Relaxed structures: amorphous Hf40Zr40Ba20 oxide

A learned potential made each cell by melting and quenching, and DFT then relaxed it at 0 K.

A cell of the glass, with its volume free (Ba7Hf14O63Zr14), relaxed in r2SCAN+rVV10:
98
Lattice="11.1244 0 0 0 11.1244 0 0 0 11.1244" pbc="T T T"
Zr 2.933 6.061 0.022
Zr 10.813 0.722 0.119
O 8.789 1.374 0.056
O 0.572 5.696 0.079
O 1.544 1.796 0.304
O 9.731 7.498 0.541
O 7.113 7.918 0.553
Zr 0.683 3.782 0.756
Ba 4.947 3.526 1.154
O 7.462 4.771 1.266
Ba 2.854 9.539 1.384
O 6.324 10.605 1.421
O 8.839 9.901 1.466
Hf 8.674 3.016 1.61
O 1.969 7.08 1.572
O 10.593 2.37 1.705
O 0.418 10.941 1.729
O 6.907 1.916 1.767
O 3.999 5.622 1.829
O 9.796 5.274 2.042
Zr 11.057 6.906 1.95
O 4.088 1.305 2.436
Hf 7.147 8.965 2.416
O 1.523 4.257 2.541
O 0.538 8.706 2.769
Zr 10.187 10.062 3.019
Zr 5.711 0.624 3.122
Zr 7.945 5.671 3.166
Hf 2.672 5.854 3.23
O 6.627 7.217 3.193
O 9.164 7.73 3.165
O 5.345 9.646 3.436
Ba 1.723 1.566 3.486
O 8.559 3.574 3.591
O 0.707 6.433 3.986
O 10.2 0.688 4.126
O 6.325 4.645 4.051
O 3.13 7.799 4.082
O 8.087 9.979 4.072
O 2.021 10.166 4.574
O 6.856 1.518 4.66
Hf 1.151 8.274 4.766
Hf 3.904 9.636 4.845
O 3.418 4.999 4.852
O 4.415 0.462 5.036
O 10.517 9.28 5.05
Ba 10.713 4.309 5.144
O 8.503 6.013 5.19
Hf 8.843 8.093 5.234
Zr 8.601 0.629 5.289
Zr 7.135 3.49 5.407
Ba 5.446 6.663 5.357
O 2.582 2.491 6.027
O 8.825 2.464 6.123
O 7.198 8.284 6.41
O 5.367 3.127 6.59
O 4.247 8.875 6.576
Zr 4.2 1.502 6.742
Hf 3.087 4.371 6.697
O 1.656 8.014 6.709
O 9.802 7.601 6.907
O 1.342 5.104 7.02
O 8.557 10.733 7.037
O 7.064 4.777 7.211
O 4.281 5.867 7.549
O 9.872 4.785 7.585
O 5.551 0.02 7.692
Zr 8.531 6.265 7.771
Ba 0.258 10.019 7.842
Hf 7.031 9.661 7.888
Zr 3.168 7.719 7.968
O 2.985 0.763 8.283
O 3.706 3.288 8.467
Ba 9.158 2.523 8.694
Hf 5.654 4.226 8.698
Zr 0.372 5.49 8.816
O 5.292 8.659 8.859
O 7.827 8.123 9.038
O 2.606 9.297 9.132
Hf 4.213 10.487 9.095
O 0.376 1.118 9.286
O 2.112 6.533 9.262
O 0.641 3.627 9.39
O 9.813 6.46 9.408
Hf 2.105 2.294 9.554
O 7.309 5.646 9.63
O 6.393 2.678 9.801
O 7.439 10.532 9.808
O 4.866 5.438 10.171
Hf 5.908 7.26 10.227
O 10.436 10.024 10.258
O 4.696 0.41 10.644
Zr 8.811 9.048 10.691
Hf 6.725 0.843 11.029
O 9.608 3.9 10.966
O 2.644 3.975 10.975
Hf 8.849 5.703 11.09
O 4.165 7.764 11.069

A cell of the glass, with its volume free (Ba7Hf14O63Zr14), relaxed in r2SCAN+rVV10:
98
Lattice="11.2258 0 0 0 11.2258 0 0 0 11.2258" pbc="T T T"
O 7.472 0.33 0.041
Ba 3.694 3.357 0.049
O 8.609 2.793 0.163
O 2.48 10.075 0.158
O 9.734 8.203 0.282
Hf 0.34 9.611 0.312
O 1.738 5.188 0.458
O 3.935 7.231 0.474
O 7.183 7.393 0.452
Zr 8.083 9.45 0.529
O 9.812 10.711 0.58
O 4.332 1.012 0.747
O 9.467 5.65 0.739
Hf 7.884 4.459 0.782
O 5.86 4.759 1.05
Zr 5.926 0.125 1.498
Ba 11.144 3.482 1.476
Hf 2.473 6.522 1.693
Zr 2.764 0.216 1.835
O 0.879 7.815 1.755
O 2.153 2.176 1.857
Zr 10.13 7.181 2.055
O 0.859 10.714 2.089
O 7.144 9.819 2.28
O 4.339 10.131 2.312
O 3.013 4.765 2.74
O 9.754 1.41 2.809
O 6.527 1.514 2.932
O 8.136 4.025 2.872
O 9.771 9.227 2.952
O 10.852 5.624 3.173
O 3.599 7.369 3.307
O 8.553 7.03 3.395
Ba 5.487 5.38 3.567
Hf 10.741 10.997 3.6
Zr 2.669 2.973 3.703
Hf 8.271 2.188 3.813
O 3.354 0.828 3.858
Hf 4.566 9.028 3.985
Hf 7.96 9.224 4.035
O 0.842 1.442 4.353
Zr 9.197 5.329 4.385
O 6.277 7.939 4.423
O 6.057 10.469 4.529
O 4.487 3.109 4.588
O 8.909 10.984 4.814
Zr 5.468 1.134 4.859
O 1.575 4.03 5.031
O 9.546 3.322 5.063
O 0.545 10.176 5.098
Ba 1.617 6.728 5.152
O 3.247 9.55 5.291
Zr 2.14 0.066 5.565
O 7.147 1.995 5.555
O 7.432 5.415 5.582
Zr 0.191 2.809 5.884
O 10.25 6.004 5.923
O 8.517 8.476 5.875
Hf 6.885 7.166 6.263
O 4.242 0.837 6.425
O 4.976 6.783 6.532
O 1.873 1.894 6.717
O 10.507 1.065 6.924
Hf 9.037 10.868 6.936
Ba 3.793 3.676 7.063
Zr 9.895 7.509 7.211
O 0.676 7.733 7.246
O 2.57 5.732 7.416
O 7.133 10.485 7.385
Ba 8.322 3.414 7.734
O 2.012 10.899 7.747
O 11.174 3.383 7.808
O 10.164 9.505 7.786
O 7.835 7.078 7.997
Hf 3.982 6.838 8.225
Zr 3.86 0.713 8.366
Zr 0.996 9.258 8.497
Zr 0.699 1.475 8.611
O 8.627 0.804 8.829
O 5.635 1.487 8.911
O 2.917 8.365 8.924
O 10.029 6.514 8.977
O 4.649 10.282 9.021
O 2.582 2.036 9.279
Ba 0.899 5.403 9.317
Zr 6.671 10.881 9.264
O 4.462 5.258 9.45
O 5.391 7.722 9.508
O 7.975 9.168 9.762
O 0.233 10.913 9.783
Hf 8.449 7.106 9.989
O 7.39 5.3 10.121
O 0.711 8.261 10.163
O 11.004 2.247 10.29
Hf 4.059 9.05 10.565
Hf 9.403 1.068 10.651
Hf 5.62 6.258 10.865
O 5.806 9.839 11.207

A cell of the glass, with its volume free (Ba7Hf14O63Zr14), relaxed in r2SCAN+rVV10:
98
Lattice="11.2588 0 0 0 11.2588 0 0 0 11.2588" pbc="T T T"
O 6.782 8.012 0.047
Hf 5.112 6.543 0.113
Zr 9.116 10.015 0.195
O 9.844 8.181 0.272
O 3.931 1.332 0.527
Hf 9.089 1.733 0.841
O 6.662 5.409 0.774
Hf 8.396 6.875 0.815
O 11.042 2.255 1.147
O 8.742 3.693 1.288
O 1.694 4.552 1.525
O 5.563 10.877 1.543
Zr 10.761 4.327 1.573
O 4.628 7.479 1.743
O 10.064 11.246 1.671
O 1.731 11.238 1.83
O 7.926 9.748 1.943
Ba 1.977 8.32 1.988
O 9.837 6.068 2.165
Hf 3.726 0.353 2.306
Zr 5.96 8.926 2.322
O 8.083 1.5 2.566
O 7.459 7.205 2.614
Ba 6.298 3.461 2.841
Zr 0.502 1.168 2.9
O 3.865 9.704 2.907
O 2.329 2.136 3.331
O 0.027 3.413 3.352
Hf 8.708 10.992 3.376
O 1.634 6.226 3.526
Hf 1.982 4.238 3.567
O 4.598 1.114 4.023
O 3.968 4.47 4.009
Hf 8.694 6.337 3.965
O 8.173 4.54 4.14
O 10.392 0.534 4.293
O 6.155 8.887 4.28
O 9.446 9.285 4.441
O 1.26 8.626 4.521
O 1.534 0.079 4.759
O 7.54 11.126 5.014
Zr 3.05 1.263 5.257
O 10.312 6.211 5.299
Hf 1.006 6.724 5.341
Ba 3.889 8.863 5.361
Zr 11.207 9.946 5.444
O 1.18 4.475 5.555
Ba 9.872 3.186 5.686
O 7.9 7.163 5.678
Hf 7.517 9.245 5.739
Hf 4.404 4.764 5.917
O 6.206 4.072 6.17
O 3.196 2.988 6.352
O 2.724 6.204 6.431
O 3.855 0.037 6.626
Ba 6.371 1.424 6.669
O 5.205 6.517 6.685
O 0.18 8.102 6.701
Hf 9.575 7.177 7.058
O 9.159 9.282 7.05
O 6.232 9.578 7.316
O 0.058 10.838 7.266
O 8.707 1.229 7.509
Hf 1.891 4.207 7.522
O 8.82 4.973 7.481
Zr 6.847 5.554 7.603
O 0.114 3.547 8.033
O 3.371 8.647 7.984
O 4.075 4.58 8.063
O 7.808 7.258 8.222
Zr 3.669 6.733 8.332
Zr 9.578 10.981 8.275
Zr 3.976 10.571 8.531
O 10.547 6.554 8.658
O 1.837 5.803 8.803
O 4.863 1.305 9.094
O 6.432 4.179 9.075
Hf 10.109 4.675 9.17
Ba 0.792 8.623 9.221
Zr 6.719 8.664 9.162
O 5.474 6.86 9.321
O 8.335 9.715 9.539
O 2.401 10.622 9.548
O 2.5 3.363 9.594
Zr 4.605 3.253 9.691
O 5.375 10.081 9.963
O 9.144 2.98 10.126
O 10.465 11.008 10.173
O 8.707 5.67 10.44
Ba 1.335 1.273 10.598
O 3.069 6.931 10.674
Hf 7.559 4.036 10.79
O 0.082 4.777 10.849
Zr 2.16 5.048 10.807
O 7.812 0.478 11.142
Zr 5.744 0.574 11.059
O 6.136 2.639 11.18
O 4.205 4.659 11.152

A cell of the glass, with its volume free (Ba7Hf14O63Zr14), relaxed in r2SCAN+rVV10:
98
Lattice="11.1552 0 0 0 11.1552 0 0 0 11.1552" pbc="T T T"
O 8.31 4.487 0.009
O 3.221 10.547 0.25
O 0.619 11.018 0.234
O 2.127 7.234 0.281
Ba 4.775 8.235 0.389
Zr 3.634 3.961 0.502
Zr 10.22 9.613 0.528
Ba 10.415 5.792 0.611
Hf 0.271 1.983 0.663
Zr 4.858 0.636 0.931
O 6.83 6.712 0.945
O 9.029 11.148 1.177
O 1.785 3.188 1.436
O 6.775 0.939 1.512
O 9.016 8.572 1.838
Hf 1.94 10.471 1.827
O 3.647 5.696 1.863
O 9.993 2.525 1.996
Ba 7.411 3.453 2.123
O 0.487 8.99 2.108
Hf 2.279 7.174 2.337
O 4.319 3.249 2.43
O 6.275 9.102 2.416
O 3.487 0.599 2.546
O 0.934 0.959 2.55
O 3.122 8.954 2.567
Hf 7.326 7.325 2.75
Zr 7.679 10.53 2.752
O 0.578 6.519 3.13
O 9.071 6.336 3.224
Hf 2.502 2.343 3.26
Zr 10.277 7.993 3.431
Zr 4.461 4.974 3.658
O 6.211 5.975 3.74
Zr 10.202 1.57 3.805
O 9.435 10.797 3.888
O 6.503 0.36 4.065
O 8.482 2.536 4.286
O 3.189 6.61 4.254
O 8.127 8.596 4.259
O 0.715 2.712 4.392
O 2.937 3.991 4.565
Ba 4.243 10.341 4.719
O 5.637 3.423 4.914
O 3.055 1.57 5.149
O 10.738 8.584 5.304
O 1.16 10.838 5.292
Zr 6.969 1.776 5.444
Ba 0.717 5.101 5.383
Hf 8.968 9.59 5.777
O 10.333 1.429 5.995
O 5.377 8.032 6.034
Hf 1.201 1.48 6.132
O 7.968 0.086 6.215
Hf 4.054 3.086 6.226
Zr 3.702 7.16 6.178
O 2.644 8.815 6.235
Ba 7.174 5.942 6.351
O 4.429 5.221 6.549
O 5.262 1.381 6.591
Hf 0.96 9.6 6.923
O 1.988 3.227 7.151
O 8.228 8.28 7.157
O 7.646 2.371 7.424
O 10.071 10.19 7.51
Zr 9.216 1.011 7.686
O 1.28 0.368 7.812
O 0.168 7.85 7.821
O 10.275 3.118 8.077
O 4.718 3.328 8.191
O 2.981 6.737 8.184
Ba 5.848 9.32 8.222
Hf 5.809 1.67 8.614
O 7.58 4.705 8.636
O 7.249 0.161 8.675
O 4.216 0.374 8.838
Zr 4.295 5.241 8.789
Zr 9.549 8.376 8.766
Zr 0.877 3.65 9.022
O 5.652 6.804 9.04
O 2.008 9.347 8.954
O 0.464 5.604 9.249
Hf 8.746 3.338 9.546
Hf 1.45 7.376 9.454
Zr 2.393 0.12 9.56
O 9.403 1.296 9.756
O 8.606 6.998 9.779
O 2.731 4.496 9.909
O 1.538 1.947 10.08
O 8.861 9.763 10.13
O 7.041 2.247 10.204
Hf 7.075 5.849 10.252
O 10.939 8.176 10.435
Hf 7.766 0.332 10.699
O 10.685 3.494 10.652
O 5.192 4.851 10.692
O 5.926 10.5 10.869
O 4.354 2.152 11.013

A cell of the glass, with its volume free (Ba7Hf14O63Zr14), relaxed in r2SCAN+rVV10:
98
Lattice="11.1148 0 0 0 11.1148 0 0 0 11.1148" pbc="T T T"
O 1.299 5.07 0.077
O 6.731 5.355 0.071
Zr 9.306 9.153 0.142
O 7.229 9.388 0.311
Hf 3.909 8.947 0.461
Zr 9.228 2.322 0.571
O 9.606 4.52 0.618
Hf 4.139 1.133 0.707
O 2.319 2.265 0.747
O 4.982 7.201 0.901
O 0.066 9.971 0.869
O 8.866 0.414 1.105
O 6.332 1.076 1.239
O 10.519 7.424 1.192
O 5.142 3.196 1.256
Hf 0.02 5.479 1.613
O 4.875 10.348 1.599
Hf 4.592 5.235 1.715
Zr 7.972 5.309 1.771
Hf 1.087 8.494 1.878
O 10.83 1.945 2.145
Zr 6.94 10.453 2.148
O 7.68 7.205 2.24
O 8.23 3.149 2.298
O 2.973 8.922 2.343
O 8.84 9.543 2.428
Zr 10.402 11.044 2.569
Hf 1.724 2.221 2.661
Hf 6.443 2.494 2.707
O 3.87 1.325 2.848
O 6.279 4.79 2.814
O 1.228 6.668 2.768
O 0.842 4.137 3.044
O 1.467 0.155 3.074
O 3.324 3.77 3.117
O 9.598 5.651 3.109
O 3.821 6.257 3.26
Zr 9.383 7.777 3.386
O 11.108 9.094 3.49
Zr 3.753 10.41 3.534
O 7.273 0.701 3.678
O 5.723 9.706 3.862
Hf 2.233 5.4 4.048
Ba 9.805 3.308 4.527
Ba 6.004 7.087 4.517
O 10.257 0.464 4.574
O 6.014 2.673 4.695
Hf 3.959 2.597 4.755
O 2.061 1.868 4.873
O 8.411 8.05 4.971
O 2.591 9.576 5.032
O 4.447 0.505 5.206
Zr 0.903 10.91 5.273
Zr 6.293 11.07 5.466
O 3.03 4.342 5.652
O 1.387 6.409 5.666
O 5.79 4.973 6.021
O 0.465 3.615 6.397
O 4.091 7.147 6.437
Zr 2.083 8.198 6.548
O 0.432 9.358 6.58
Hf 6.494 3.159 6.689
O 4.232 2.656 6.828
O 8.375 3.553 6.779
O 6.163 9.541 6.824
O 0.928 0.872 6.963
O 7.018 1.142 6.97
Zr 2.096 2.605 7.064
Zr 4.246 5.169 7.242
O 9.9 6.218 7.221
Hf 0.493 5.413 7.382
Ba 9.008 8.51 7.392
Ba 9.795 1.804 7.928
O 3.153 9.209 7.933
Hf 4.966 8.32 7.951
O 5.805 4.11 8.422
O 2.447 4.507 8.404
O 1.455 6.989 8.362
O 6.731 7.366 8.595
O 11.001 4.169 8.946
O 4.244 6.532 8.893
O 2.049 1.95 8.971
Ba 8.566 5.139 9.049
Ba 1.22 10.528 9.324
Ba 6.757 0.09 9.474
O 9.447 10.132 9.547
Hf 2.567 6.189 9.916
O 5.149 8.976 9.924
O 4.906 1.775 10.088
Hf 1.209 3.207 10.186
O 7.709 2.698 10.307
O 10.758 1.99 10.444
Zr 5.696 3.578 10.356
O 8.639 7.425 10.446
Zr 6.608 7.503 10.609
O 3.943 4.846 10.899
O 3.115 10.743 10.986
O 2.225 7.86 11.101

A cell of the glass, with its volume free (Ba7Hf14O63Zr14), relaxed in r2SCAN+rVV10:
98
Lattice="11.138 0 0 0 11.138 0 0 0 11.138" pbc="T T T"
O 7.426 3.04 0.039
Zr 1.316 8.371 0.007
O 9.106 5.266 0.464
O 2.441 4.217 0.619
Zr 5.815 1.812 0.662
O 3.049 9.484 0.75
O 8.192 7.861 0.816
Zr 5.052 10.023 0.816
Ba 1.913 1.507 1.012
O 10.654 9.157 0.982
O 2.353 7.019 1.22
O 6.863 0.139 1.414
O 4.248 0.783 1.38
Hf 9.866 6.884 1.429
O 9.808 0.374 1.506
Hf 7.853 4.391 1.727
O 6.088 5.341 2.283
O 6.359 2.654 2.433
Hf 2.047 4.966 2.358
O 0.725 3.352 2.55
O 8.976 2.951 2.579
Zr 3.101 8.334 2.632
O 5.008 9.054 2.604
Hf 8.164 1.061 2.737
O 0.326 5.999 2.741
Zr 10.418 9.952 2.943
O 8.86 5.733 2.958
O 1.447 9.512 3.08
O 3.325 3.485 3.338
O 9.948 8.019 3.32
O 3.283 6.369 3.37
Ba 7.217 7.649 3.42
O 8.507 10.296 3.525
Zr 5.323 4.16 3.688
O 10.099 1.139 3.921
Zr 10.543 3.108 3.965
Zr 10.662 6.507 4.584
O 2.884 0.294 4.675
O 7.491 1.151 4.702
O 7.063 4.104 4.674
O 3.364 8.612 4.816
Ba 5.485 10.557 4.826
Hf 2.998 2.224 4.922
O 10.899 10.152 5.032
O 5.064 2.302 5.198
O 1 2.597 5.243
Hf 1.719 9.812 5.196
O 1.461 5.233 5.315
O 4.513 5.229 5.311
O 10.063 4.59 5.409
Hf 2.885 6.634 5.368
O 1.005 7.747 5.478
Zr 9.315 0.182 5.644
O 6.407 7.33 5.834
Zr 6.963 2.677 5.997
O 9.234 7.034 6.061
O 8.159 9.847 6.211
O 8.992 2.173 6.454
O 2.952 2.705 6.865
Zr 1.105 3.937 6.943
Zr 5.422 5.916 7.014
O 7.172 4.56 7.241
Hf 9.109 5.283 7.233
O 3.577 6.784 7.218
Zr 7.566 8.232 7.191
O 1.762 10.271 7.193
O 5.884 10.121 7.338
O 10.172 0.107 7.603
O 11.02 5.319 7.85
O 0.201 2.415 7.971
Ba 11.121 8.033 7.992
O 6.96 1.878 8.115
O 4.97 4.319 8.286
O 6.004 7.366 8.379
Hf 0.924 0.458 8.517
Hf 9.373 1.894 8.469
O 8.595 6.826 8.499
Ba 3.895 9.133 8.516
Hf 3.542 2.896 8.767
O 2.182 4.254 8.798
Hf 6.827 11.016 8.808
O 8.903 3.807 8.884
O 7.874 9.258 9.165
O 2.57 1.213 9.388
Hf 6.771 3.826 9.378
O 2.087 7.75 9.505
O 8.466 0.595 9.819
O 0.462 10.03 9.836
O 10.847 1.289 10.142
O 5.5 0.053 10.205
Zr 7.248 7.447 10.224
O 4.979 2.883 10.268
O 6.558 5.539 10.33
Ba 0.013 4.331 10.385
Ba 3.864 5.94 10.408
O 5.531 8.375 10.849
Hf 9.91 10.767 10.831
O 11.124 6.852 10.982
